Relaxed structures: amorphous SiO2/HfO2 with an oxide layer of 50% Ca and 50% Mo

Each slab has the added oxide between SiO2 below and HfO2 above. Learned potentials melted, quenched and relaxed it. DFT then relaxed only its middle, for up to 12 steps.

A slab (Ca4Hf24Mo4O112Si24), relaxed in r2SCAN:
168
Lattice="10.5 0 0 0 10.5 0 0 0 29" pbc="T T F"
O 7.487 4.775 5.035
O 4.785 4.361 5.144
O 6.222 2.207 5.307
O 2.153 3.563 5.504
O 9.976 4.324 5.468
O 9.567 6.902 5.5
Si 6.265 3.812 5.593
O 1.538 8.068 5.72
O 0.274 1.742 5.794
Si 8.825 5.439 5.798
O 9.984 9.557 5.889
O 6.051 10.086 5.867
O 8.296 1.01 5.961
Si 0.625 3.317 6.038
Si 3.409 4.463 6.027
O 2.889 5.972 6.049
O 4.306 8.141 6.124
Si 10.488 8.053 6.238
Si 6.728 1.001 6.291
Si 9.77 0.587 6.381
Si 2.859 7.511 6.489
Si 5.507 8.925 6.87
O 6.395 3.799 7.214
O 8.242 5.737 7.284
O 6.797 7.999 7.308
O 0.604 3.731 7.592
O 3.838 4.085 7.561
O 6.477 1.127 7.919
O 0.049 7.833 7.89
O 9.853 0.628 7.988
Si 7.15 6.618 8.101
O 2.609 7.785 8.072
Si 5.287 4.387 8.223
O 4.895 9.647 8.189
O 5.663 5.964 8.289
O 3.829 1.384 8.701
Si 5.231 0.574 8.775
O 10.062 5.63 9.05
Si 0.07 4.117 9.124
Si 10.121 1.338 9.421
O 9.544 2.874 9.405
Si 10.478 7.166 9.402
O 1.245 1.421 9.573
O 7.484 7.065 9.552
Si 2.914 7.341 9.627
O 5.403 3.919 9.77
Si 2.794 1.613 9.946
O 3.541 5.84 9.954
O 1.406 7.277 10.157
O 5.547 0.206 10.311
O 3.115 3.13 10.349
O 3.769 8.491 10.401
O 0.944 4.216 10.511
Si 4.042 4.426 10.602
O 9.546 7.701 10.621
O 9.46 0.582 10.7
Si 8.095 7.035 11.044
O 3.142 0.502 11.114
Si 4.335 9.871 11.061
O 8.031 5.585 11.639
O 7.189 8.055 11.924
Ca 6.848 3.876 12.029
Si 1.179 4.277 12.111
O 4.477 4.433 12.132
Si 8.902 0.754 12.23
O 7.503 0.013 12.518
O 8.66 2.344 12.52
O 4.984 9.515 12.478
O 2.059 5.593 12.594
O 2.062 3.032 12.682
Si 6.574 9.219 12.837
O 10.262 4.309 12.871
O 5.453 2.295 13.121
O 9.998 0.196 13.342
Mo 3.851 2.85 13.488
O 2.02 7.988 13.961
Mo 9.278 3.355 14.175
Mo 2.608 6.388 14.218
O 3.181 1.458 14.397
O 6.449 8.822 14.371
O 7.921 4.335 14.518
O 3.785 4.025 14.779
O 4.263 6.772 14.855
O 10.115 7.429 14.879
Si 9.669 0.336 14.958
O 8.809 1.704 15.035
Ca 2.484 9.911 14.965
O 0.033 3.579 15.363
O 1.679 5.691 15.473
O 8.7 9.646 15.503
O 0.547 0.295 15.826
Ca 2.03 2.794 15.936
O 7.554 7.047 15.943
Hf 5.554 8.067 15.945
Mo 9.099 7.878 16.132
O 4.27 9.55 16.2
O 5.447 6.66 17.526
O 9.757 6.701 17.472
O 2.427 1.271 17.623
Ca 7.565 5.177 17.651
O 6.357 9.005 17.663
O 5.895 1.079 17.827
O 2.375 3.979 17.81
O 5.618 3.959 17.823
O 9.424 9.116 17.783
O 9.335 1.184 17.862
O 9.592 4.064 17.879
O 2.42 6.491 17.897
O 2.243 9.273 17.877
Hf 4.089 0.042 18.036
Hf 0.628 0.094 18.11
Hf 7.651 0.094 18.229
Hf 0.701 5.28 18.2
Hf 4.096 5.295 18.259
Hf 5.889 2.657 19.329
Hf 9.329 2.718 19.342
O 7.678 6.785 19.297
Hf 5.955 7.812 19.322
Hf 2.413 2.622 19.391
Hf 9.395 7.841 19.425
Hf 2.394 7.897 19.355
O 0.685 1.537 19.521
O 4.102 1.51 19.553
O 7.608 1.495 19.643
O 0.604 6.732 19.643
O 4.227 9.27 19.629
O 4.196 6.73 19.714
O 7.62 3.963 19.768
O 0.726 4.065 19.842
O 0.571 9.312 19.798
O 7.687 9.306 19.829
O 4.071 4.036 19.862
O 2.396 2.896 21.476
O 5.899 2.893 21.475
O 9.393 2.895 21.474
O 2.401 8.146 21.48
O 5.894 8.144 21.474
O 9.395 8.144 21.477
O 2.396 0.173 21.672
O 5.894 0.172 21.673
O 9.396 0.171 21.671
O 2.397 5.424 21.671
O 5.897 5.421 21.669
O 9.397 5.423 21.671
Hf 0.646 4.311 21.958
Hf 4.146 4.309 21.957
Hf 7.645 4.309 21.957
Hf 0.646 9.56 21.961
Hf 4.145 9.559 21.962
Hf 7.644 9.559 21.959
Hf 2.396 1.647 23.061
Hf 5.896 1.647 23.062
Hf 9.395 1.647 23.059
Hf 2.398 6.895 23.063
Hf 5.897 6.896 23.059
Hf 9.396 6.896 23.062
O 0.643 2.943 23.432
O 4.147 2.942 23.433
O 7.646 2.943 23.435
O 0.645 8.192 23.437
O 4.149 8.191 23.439
O 7.643 8.192 23.433
O 0.645 0.501 23.486
O 4.144 0.5 23.488
O 7.646 0.501 23.483
O 0.647 5.75 23.485
O 4.148 5.748 23.484
O 7.647 5.75 23.483

A slab (Ca4Hf24Mo4O112Si24), relaxed in r2SCAN:
168
Lattice="10.5 0 0 0 10.5 0 0 0 30" pbc="T T F"
O 8.751 1.072 5.303
O 0.899 1.515 5.42
O 9.747 3.645 5.511
O 7.981 8.925 5.581
O 6.188 0.344 5.781
O 3.649 1.097 5.835
O 9.071 6.394 5.787
Si 9.928 2.061 5.891
Si 7.746 10.481 6.02
O 7.373 4.471 6.16
Si 8.949 4.845 6.292
Si 2.13 1.106 6.418
Si 8.864 7.868 6.462
O 10.311 8.581 6.541
Si 5.07 1.144 6.633
O 5.533 2.681 6.8
O 1.906 10.106 6.995
Si 6.373 3.944 7.31
O 9.815 1.931 7.52
O 8.029 0.079 7.626
O 2.064 2.247 7.552
O 5.334 5.141 7.651
Si 0.784 9.171 7.678
O 9.45 4.824 7.849
O 8.181 7.773 7.947
O 4.922 0.519 8.133
O 1.421 7.861 8.364
Si 9.256 0.728 8.459
O 7.304 3.575 8.604
O 10.433 10.126 8.69
O 3.167 4.187 8.8
Si 4.35 5.271 8.919
Si 2.384 2.801 9.015
O 3.718 6.763 8.999
Si 8.512 4.549 9.145
Si 2.167 7.045 9.517
Si 8.02 7.458 9.524
O 7.756 5.882 9.602
Si 4.573 0.813 9.671
O 3.209 1.669 9.814
O 1.214 5.765 9.839
O 8.832 1.33 9.884
O 1.125 3.119 9.929
O 5.182 4.908 10.239
O 9.335 7.969 10.347
O 5.723 1.729 10.353
O 9.476 4.29 10.426
O 6.739 7.989 10.4
O 4.386 9.959 10.537
Si 0.584 4.476 10.606
O 2.295 7.906 10.861
Si 8.959 1.233 11.53
Si 5.102 4.941 11.825
Si 9.3 8.652 11.849
O 8.75 10.145 11.812
Si 5.986 1.93 11.938
Si 6.611 7.633 12.006
O 7.574 1.905 12.179
O 10.236 1.873 12.169
O 1.091 4.597 12.152
Si 4.45 9.822 12.162
O 3.615 5.204 12.326
O 6.163 6.073 12.34
O 5.609 3.487 12.385
Si 1.874 8.266 12.373
O 0.307 8.667 12.441
O 8.11 7.812 12.631
O 5.47 8.63 12.576
O 5.032 0.788 12.663
O 2.956 9.459 12.758
Si 2.201 5.351 13.136
O 2.01 6.949 13.31
Ca 1.293 2.372 13.589
Ca 7.366 4.175 14.051
O 9.419 5.359 14.238
O 2.188 4.455 14.436
O 5.894 2.255 14.815
O 0.09 0.638 14.965
O 8.542 2.531 15.002
O 2.992 2.015 15.246
O 7.066 6.133 15.238
Mo 8.796 6.416 15.522
O 9.356 8.101 15.608
Mo 4.668 1.774 15.926
Mo 9.821 1.858 15.935
O 0.555 3.16 15.981
O 4.56 10.434 16.021
O 4.203 3.893 16.323
Mo 2.45 3.939 16.481
O 2.079 5.539 17.001
O 9.166 5.682 17.059
Ca 0.127 9.299 17.115
O 2.159 8.179 17.22
O 9.172 1.048 17.401
Hf 3.407 9.654 17.515
O 1.877 0.37 17.558
O 5.248 1.944 17.647
O 2.281 2.944 17.94
Hf 1.867 6.858 18.818
O 4.19 8.382 18.921
O 0.131 7.933 18.96
O 6.8 5.306 19.219
O 0.551 5.367 19.235
Ca 8.884 6.474 19.209
O 7.062 7.898 19.227
O 7.157 0.028 19.251
O 3.738 0.381 19.303
O 3.64 5.727 19.331
O 0.109 10.447 19.336
Hf 1.702 1.327 19.425
Hf 8.905 1.119 19.504
Hf 5.653 1.385 19.584
Hf 5.451 6.811 19.634
O 10.396 2.481 19.738
O 7.487 2.509 19.808
O 2.21 2.947 20.593
O 5.149 3.027 20.587
O 2.099 8.096 20.569
Hf 0.375 4.19 20.758
Hf 7.009 4.187 20.774
Hf 3.601 4.36 20.843
Hf 0.218 9.023 20.769
Hf 7.244 9.126 20.812
Hf 3.734 9.356 20.816
O 8.934 4.928 21.131
O 8.974 8.083 21.055
O 1.938 0.13 21.203
O 5.388 8.121 21.189
O 5.445 0.193 21.263
O 8.877 0.17 21.28
O 5.403 5.481 21.334
O 1.929 5.397 21.409
O 3.676 4.209 22.949
O 7.178 4.21 22.947
O 0.177 9.465 22.947
O 3.678 9.461 22.945
O 7.182 9.459 22.945
O 0.184 4.216 22.952
O 0.18 1.494 23.138
O 3.679 1.486 23.142
O 7.181 1.486 23.141
O 0.181 6.742 23.141
O 3.679 6.735 23.143
O 7.181 6.736 23.142
Hf 1.927 0.375 23.427
Hf 5.429 0.373 23.429
Hf 8.931 0.374 23.43
Hf 1.929 5.623 23.436
Hf 5.429 5.622 23.432
Hf 8.932 5.625 23.431
Hf 0.181 2.959 24.533
Hf 3.679 2.958 24.532
Hf 7.18 2.958 24.53
Hf 0.181 8.212 24.531
Hf 3.681 8.209 24.529
Hf 7.182 8.209 24.53
O 1.93 4.253 24.912
O 5.428 4.251 24.905
O 8.927 4.252 24.902
O 1.928 9.504 24.9
O 5.429 9.502 24.901
O 8.928 9.502 24.905
O 1.928 1.81 24.956
O 5.43 1.81 24.955
O 8.932 1.81 24.958
O 1.93 7.063 24.959
O 5.431 7.061 24.956
O 8.931 7.06 24.958

A slab (Ca4Hf24Mo4O112Si24), relaxed in r2SCAN:
168
Lattice="10.5 0 0 0 10.5 0 0 0 30" pbc="T T F"
O 8.5 3.417 5.025
O 6.526 1.433 5.544
Si 7.221 2.867 5.945
O 3.839 0.305 6.113
O 5.876 3.805 6.158
Si 9.366 3.855 6.415
Si 5.399 0.698 6.51
O 0.466 3.497 6.635
O 9.153 5.465 6.567
O 6.089 9.77 6.778
O 1.533 9.385 6.964
Si 2.679 0.043 7.261
O 8.234 2.994 7.297
O 3.312 3.668 7.258
O 7.688 7.738 7.355
O 1.906 1.447 7.493
Si 4.943 3.433 7.468
Si 1.785 3.06 7.56
O 5.182 1.82 7.7
Si 8.811 6.591 7.688
O 10.291 7.312 7.88
Si 6.584 8.789 7.945
Si 1.046 8.331 8.143
O 5.672 4.279 8.648
O 2.461 7.602 8.586
O 5.242 8.067 8.568
O 3.459 9.999 8.607
O 8.081 5.749 8.885
O 7.314 9.8 8.994
O 1.367 3.552 9.056
Si 3.756 8.474 9.139
O 0.505 9.265 9.357
Si 5.977 3.805 10.194
Si 7.541 6.076 10.402
O 7.368 3.033 10.497
O 0.02 7.102 10.525
O 7.151 7.622 10.484
Si 7.421 9.225 10.521
O 9.986 2.481 10.578
Si 0.905 3.242 10.563
O 4.671 3.021 10.74
Si 10.418 8.712 10.74
O 3.89 8.665 10.756
O 6.206 5.271 10.871
O 8.939 9.26 11.057
O 2.07 2.423 11.373
Si 8.581 2.42 11.435
O 0.718 4.658 11.352
O 6.234 9.808 11.438
O 8.679 5.627 11.461
Si 10.255 5.922 11.601
O 4.007 0.683 11.788
Si 3.678 2.287 11.816
Si 4.645 9.696 11.79
O 8.209 1.013 11.982
O 0.722 9.039 12.108
O 8.961 3.356 12.783
O 0.095 6.57 13.035
O 3.753 3.032 13.228
O 4.627 9.055 13.269
Si 0.556 8.083 13.413
Ca 8.177 0.062 13.91
O 2.007 8.015 14.098
Ca 1.478 2.698 14.155
Ca 5.064 4.462 14.393
O 9.829 8.655 14.37
O 7.274 2.162 14.482
O 7.398 4.84 14.521
Mo 8.442 3.457 14.582
O 2.835 0.836 14.734
O 2.35 5.216 14.728
Si 4.899 8.464 14.747
O 9.996 1.312 14.777
O 4.416 6.89 14.828
O 10.261 3.9 15.171
O 6.386 8.854 15.253
Mo 2.507 6.743 15.475
O 3.83 9.1 15.818
O 0.677 7.185 16.03
Si 10.171 8.43 15.996
Mo 3.647 0.476 16.229
Si 9.936 0.723 16.291
O 4.365 2.251 16.264
O 8.368 0.207 16.443
O 0.312 9.837 16.415
O 8.295 3.263 16.691
O 4.949 4.642 16.658
O 2.147 3.634 16.827
O 8.848 8.144 16.911
O 5.357 0.146 17.241
Hf 10.474 3.779 17.224
O 2.657 6.412 17.191
Hf 7.006 9.444 17.172
O 2.39 0.536 17.388
O 0.024 1.762 17.377
O 9.332 5.386 17.4
Mo 3.793 3.618 17.496
Si 7.801 3.599 18.18
O 6.72 7.598 18.269
Hf 8.748 6.82 18.484
O 6.599 2.669 18.726
O 3.829 2.26 18.824
O 0.889 4.599 18.887
O 7.221 5.054 18.902
O 3.838 4.855 18.991
O 0.202 7.217 19.111
O 7.058 10.201 19.119
O 9.066 3.276 19.201
O 0.337 9.963 19.248
O 3.757 7.407 19.265
Hf 1.981 6.308 19.412
Hf 5.467 6.379 19.42
Hf 1.822 0.664 19.47
Hf 5.465 0.969 19.469
O 3.727 10.281 19.454
O 1.36 2.313 20.448
O 8.653 7.696 20.394
Hf 0.171 3.883 20.661
Hf 0.064 8.731 20.719
Ca 3.583 3.433 20.796
Hf 7.059 3.738 20.795
Hf 3.722 8.817 20.821
Hf 7.273 9.094 20.839
O 1.919 7.731 20.91
O 5.64 7.722 20.857
O 5.673 2.303 20.989
O 5.619 5.056 21.087
O 1.806 5.061 21.161
O 5.481 10.225 21.243
O 8.891 4.723 21.309
O 8.972 10.091 21.327
O 1.991 10.213 21.27
O 0.202 3.787 22.915
O 3.699 3.779 22.916
O 7.196 3.783 22.919
O 0.2 9.037 22.915
O 3.701 9.031 22.907
O 7.2 9.035 22.912
O 0.202 1.063 23.102
O 3.702 1.058 23.11
O 7.202 1.062 23.104
O 0.199 6.314 23.113
O 3.7 6.305 23.103
O 7.201 6.31 23.106
Hf 1.947 5.195 23.398
Hf 5.45 5.19 23.397
Hf 8.951 5.197 23.4
Hf 1.95 10.445 23.393
Hf 5.452 10.444 23.394
Hf 8.952 10.446 23.394
Hf 0.202 2.53 24.496
Hf 3.701 2.528 24.5
Hf 7.201 2.528 24.5
Hf 0.201 7.784 24.5
Hf 3.701 7.779 24.491
Hf 7.201 7.781 24.495
O 1.949 1.38 24.922
O 5.454 1.381 24.921
O 8.952 1.38 24.922
O 1.947 3.822 24.872
O 5.446 3.824 24.876
O 8.953 3.822 24.87
O 1.953 6.633 24.924
O 5.451 6.632 24.917
O 8.948 6.634 24.928
O 1.953 9.074 24.866
O 5.45 9.073 24.865
O 8.95 9.075 24.868

A slab (Ca4Hf24Mo4O112Si24), relaxed in r2SCAN:
168
Lattice="10.5 0 0 0 10.5 0 0 0 29" pbc="T T F"
O 1.021 2.878 5.074
O 8.848 3.365 5.053
O 9.662 0.844 5.204
O 3.728 3.622 5.239
O 8.934 8.699 5.201
O 1.872 5.429 5.26
O 8.555 5.945 5.283
O 5.6 1.878 5.542
O 6.349 4.383 5.535
Si 10.038 2.383 5.593
Si 2.183 3.877 5.669
Si 7.954 4.515 5.8
O 3.03 7.819 5.888
Si 8.817 10.15 5.936
Si 5.149 3.364 5.987
Si 9.135 7.288 6.002
O 4.617 9.996 6.056
O 7.244 10.468 6.052
Si 1.817 6.752 6.215
O 0.26 7.228 6.18
Si 5.798 0.552 6.432
Si 4.233 8.568 6.722
O 5.679 7.827 6.917
O 10.024 2.492 7.221
O 2.139 3.711 7.29
O 8.171 4.303 7.415
O 8.223 7.359 7.361
O 9.385 9.998 7.437
O 4.959 3.397 7.615
O 2.187 6.271 7.727
O 5.723 0.973 8.014
Si 6.803 7.678 8.086
Si 9.48 3.697 8.163
O 3.749 8.803 8.236
O 1.15 9.013 8.234
O 0.044 4.913 8.266
Si 1.66 4.864 8.322
Si 10.202 9.527 8.718
Si 5.248 2.312 8.814
O 6.24 6.444 8.979
O 7.003 8.913 9.111
Si 2.472 8.869 9.187
O 10.459 0.346 9.634
O 8.93 3.235 9.61
O 9.49 8.431 9.651
O 3.995 2.732 9.827
O 2.124 4.792 9.864
O 2.715 10.265 9.999
O 6.161 2.044 10.24
O 2.422 7.699 10.329
O 1.333 2.44 10.417
Si 8.048 8.704 10.397
Si 6.184 6.559 10.588
Si 0.462 1.17 10.883
Si 1.495 3.932 11.085
O 6.17 5.04 11.092
O 7.527 7.31 11.097
Si 4.809 2.317 11.199
Si 9.248 3.361 11.187
O 4.882 7.294 11.19
O 10.439 4.412 11.394
O 8.128 9.895 11.385
Si 2.896 10.463 11.593
O 9.702 1.851 11.668
Si 3.36 7.573 11.68
O 3.94 1.145 11.857
O 1.343 0.379 12.04
O 7.981 3.535 12.176
O 3.372 9.098 12.28
Ca 7.563 1.052 12.462
O 5.422 3.095 12.494
O 2.272 3.946 12.466
Si 6.543 4.31 12.469
O 2.976 6.602 12.888
O 5.802 0.172 13.5
O 6.707 5.191 13.761
Hf 2.236 5.119 14.166
O 9.037 1.092 14.263
O 0.197 5.661 14.311
O 3.044 0.209 14.374
Ca 0.833 0.314 14.39
O 0.438 8.659 14.406
Ca 5.297 6.727 14.78
Mo 4.726 0.043 14.859
O 4.118 4.832 14.931
Ca 8.415 4.872 15.33
O 2.066 3.395 15.427
O 8.858 7.099 15.392
Mo 0.095 7.248 15.363
O 4.997 8.93 15.504
O 4.953 1.553 15.85
O 1.944 6.507 15.77
O 9.797 3.188 15.931
Mo 8.794 1.516 15.96
O 7.409 2.8 16.218
O 7.595 0.082 16.261
Hf 3.965 3.353 16.292
O 0.043 0.967 16.519
O 6.589 6.181 16.624
Hf 0.973 2.867 17.065
O 0.169 7.671 17.232
O 2.847 1.987 17.555
O 3.335 4.97 17.619
O 0.631 4.79 17.673
O 8.45 4.929 17.836
O 2.888 8.197 17.799
O 5.134 3.283 17.95
Hf 1.919 6.478 17.874
O 8.019 8.219 18.021
O 8.551 1.451 18.055
Hf 7.14 10.267 18.208
Hf 7.168 3.145 18.285
Mo 7.155 6.511 18.265
O 5.215 9.85 18.332
O 5.72 7.27 18.984
Hf 4.17 1.369 19.096
O 6.239 1.449 19.064
O 0.401 2.768 19.076
O 6.376 4.924 19.178
Hf 9.839 8.224 19.221
O 0.374 9.909 19.192
Hf 9.897 4.774 19.319
Hf 4.034 8.508 19.273
Hf 4.362 4.778 19.357
Hf 9.934 1.081 19.497
O 0.522 6.585 19.504
O 3.253 6.497 19.791
O 8.5 6.508 19.802
O 8.38 10.041 19.84
O 3.432 3.09 19.926
O 8.468 3.212 19.89
O 3.203 10.256 19.889
O 4.428 1.339 21.515
O 9.675 1.336 21.496
O 4.426 4.838 21.515
O 9.676 4.831 21.5
O 4.428 8.333 21.514
O 9.676 8.337 21.498
O 1.9 1.335 21.703
O 7.147 1.332 21.699
O 1.901 4.832 21.705
O 7.146 4.834 21.693
O 1.902 8.336 21.704
O 7.147 8.332 21.69
Hf 3.018 3.083 22.001
Hf 8.264 3.084 21.978
Hf 3.019 6.585 21.998
Hf 8.266 6.583 21.977
Hf 3.016 10.086 21.997
Hf 8.264 10.083 21.977
Hf 0.423 1.333 23.086
Hf 5.683 1.331 23.097
Hf 0.427 4.83 23.087
Hf 5.683 4.833 23.094
Hf 0.427 8.334 23.085
Hf 5.685 8.33 23.092
O 1.575 3.08 23.522
O 4.389 3.087 23.474
O 6.831 3.084 23.51
O 9.633 3.082 23.453
O 1.574 6.583 23.514
O 4.387 6.584 23.474
O 6.832 6.583 23.508
O 9.634 6.584 23.452
O 1.573 10.083 23.518
O 4.387 10.086 23.469
O 6.831 10.077 23.511
O 9.631 10.089 23.451

A slab (Ca4Hf24Mo4O112Si24), relaxed in r2SCAN:
168
Lattice="10.5 0 0 0 10.5 0 0 0 30" pbc="T T F"
O 0.058 4.29 5.311
O 0.013 8.662 5.303
O 9.067 2.102 5.419
O 8.322 10.027 5.382
O 1.52 6.485 5.554
O 8.272 7.332 5.577
O 2.578 8.879 5.643
O 6.614 1.457 5.7
O 2.605 4.09 5.676
O 8.034 4.657 5.773
Si 9.26 3.594 5.98
Si 1.286 8.006 6.031
Si 9.034 8.709 5.952
Si 8.101 0.973 6.056
Si 1.323 4.971 6.051
O 4.821 10.1 6.066
O 4.25 2.17 6.16
O 4.728 7.453 6.197
O 4.949 4.838 6.498
Si 3.943 8.838 6.493
Si 5.319 1.043 6.556
Si 3.852 3.66 6.588
Si 8.076 6.075 6.58
Si 5.199 6.271 7.203
O 6.773 6.34 7.464
O 9.481 3.463 7.597
O 1.049 8.034 7.644
O 9.126 8.83 7.577
O 8.233 0.871 7.678
O 1.112 4.947 7.679
O 9.29 6.03 7.662
O 5.707 0.946 8.146
O 3.523 3.583 8.148
O 3.565 8.89 8.072
Si 10.117 4.784 8.301
Si 10.39 8.672 8.579
O 4.507 6.543 8.65
Si 7.152 0.854 8.897
O 1.491 1.993 8.925
O 0.415 10.12 9.075
Si 3.92 7.892 9.298
Si 2.685 3.056 9.377
O 7.149 9.916 9.642
Si 0.867 0.874 9.947
O 9.991 4.668 9.874
O 9.996 7.84 9.914
O 7.54 1.899 10.073
O 5.251 8.135 10.187
O 3.801 2.307 10.28
O 2.225 4.326 10.268
O 2.728 7.785 10.369
O 4.704 10.459 10.6
O 10.108 1.506 10.733
Si 5.983 9.469 10.654
O 7.491 7.247 10.812
O 2.074 0.51 11.008
Si 3.626 0.991 11.169
Si 8.989 7.527 11.182
Si 8.644 1.913 11.297
Si 9.749 4.641 11.482
O 8.646 3.473 11.79
Si 2.078 4.536 11.874
O 9.516 6.163 11.946
Ca 5.843 6.465 11.946
Si 2.79 7.622 12.011
O 6.522 9.487 12.177
O 0.57 4.157 12.263
O 2.455 6.053 12.269
O 9.092 8.8 12.251
O 8.279 0.856 12.483
O 3.007 3.478 12.632
O 1.637 8.644 12.603
O 4.092 1.204 12.716
O 4.176 7.996 12.699
Si 7.992 9.788 12.916
O 5.436 4.262 13.179
Mo 4.49 2.909 13.677
O 6.752 6.551 14.025
Ca 5.055 9.835 13.97
Mo 1.497 9.367 14.311
O 7.554 9.523 14.443
O 5.814 1.874 14.46
O 0.14 10.415 14.519
O 2.936 10.246 14.936
O 3.624 3.266 15.188
O 4.254 6.292 15.264
O 1.226 7.992 15.283
O 8.631 3.13 15.355
O 0.297 4.972 15.519
Mo 5.92 6.027 15.468
O 5.986 4.282 16.142
Hf 6.943 2.243 16.246
O 5.27 9.782 16.235
Mo 9.649 4.128 16.459
Hf 7.21 9.221 16.578
O 7.886 0.629 16.679
O 8.359 5.357 16.848
O 6.438 7.086 16.814
Ca 10.269 0.346 16.85
Ca 1.161 6.673 17.101
O 9.157 8.742 17.145
Hf 3.71 0.275 17.158
O 5.162 1.873 17.162
Hf 4.067 3.618 17.182
O 0.051 2.685 17.256
O 1.853 9.981 17.472
O 2.553 4.795 17.716
O 2.779 2.187 17.886
O 7.659 3.126 18.047
O 3 7.407 18.113
O 0.049 5.106 18.288
Hf 7.093 5.183 18.469
O 5.117 4.766 18.578
O 7.027 9.092 18.605
Hf 1.364 3.457 18.777
O 4.111 9.926 18.858
O 9.5 0.257 19.023
Hf 9.027 8.735 19.114
O 8.332 6.635 19.219
O 0.346 7.921 19.229
Hf 2.091 9.001 19.275
Hf 3.722 6.179 19.403
Hf 8.501 1.822 19.609
O 5.28 7.359 19.78
O 10.07 3.345 19.892
Hf 5.567 9.309 20.089
Hf 9.672 5.378 20.159
O 6.93 0.573 20.278
O 2.537 4.309 20.265
O 7.716 4.376 20.339
O 1.851 0.052 20.375
O 2.623 7.337 20.654
O 8.842 1.706 21.535
O 4.143 9.82 21.623
O 0.62 5.392 21.723
O 1.027 2.133 21.766
O 8.948 6.441 21.87
O 9.12 9.272 21.926
O 5.531 5.655 21.986
O 6.436 9.029 22.067
Hf 2.039 3.824 22.232
Hf 7.465 0.375 22.335
Hf 2.325 0.479 22.267
Hf 7.023 4.137 22.253
O 6.328 2.215 22.407
Hf 1.931 7.086 22.489
O 1.473 9.055 22.603
O 3.352 2.375 22.759
Hf 7.603 7.559 23.015
Hf 10.022 2.06 23.177
O 2.967 5.281 23.238
O 8.656 3.555 23.299
Hf 9.811 5.368 23.395
Hf 4.811 9.195 23.47
Hf 10.195 9.339 23.636
O 7.533 5.631 23.701
O 3.514 7.609 23.696
O 8.845 0.516 23.843
O 0.843 0.611 23.788
Hf 4.938 1.965 23.84
O 0.619 3.748 23.82
Hf 4.821 5.868 23.801
O 0.394 7.028 23.881
O 3.616 0.257 24
O 6.129 0.276 23.961
O 5.899 7.581 24.234
O 5.268 3.916 24.315
O 8.662 8.316 24.407
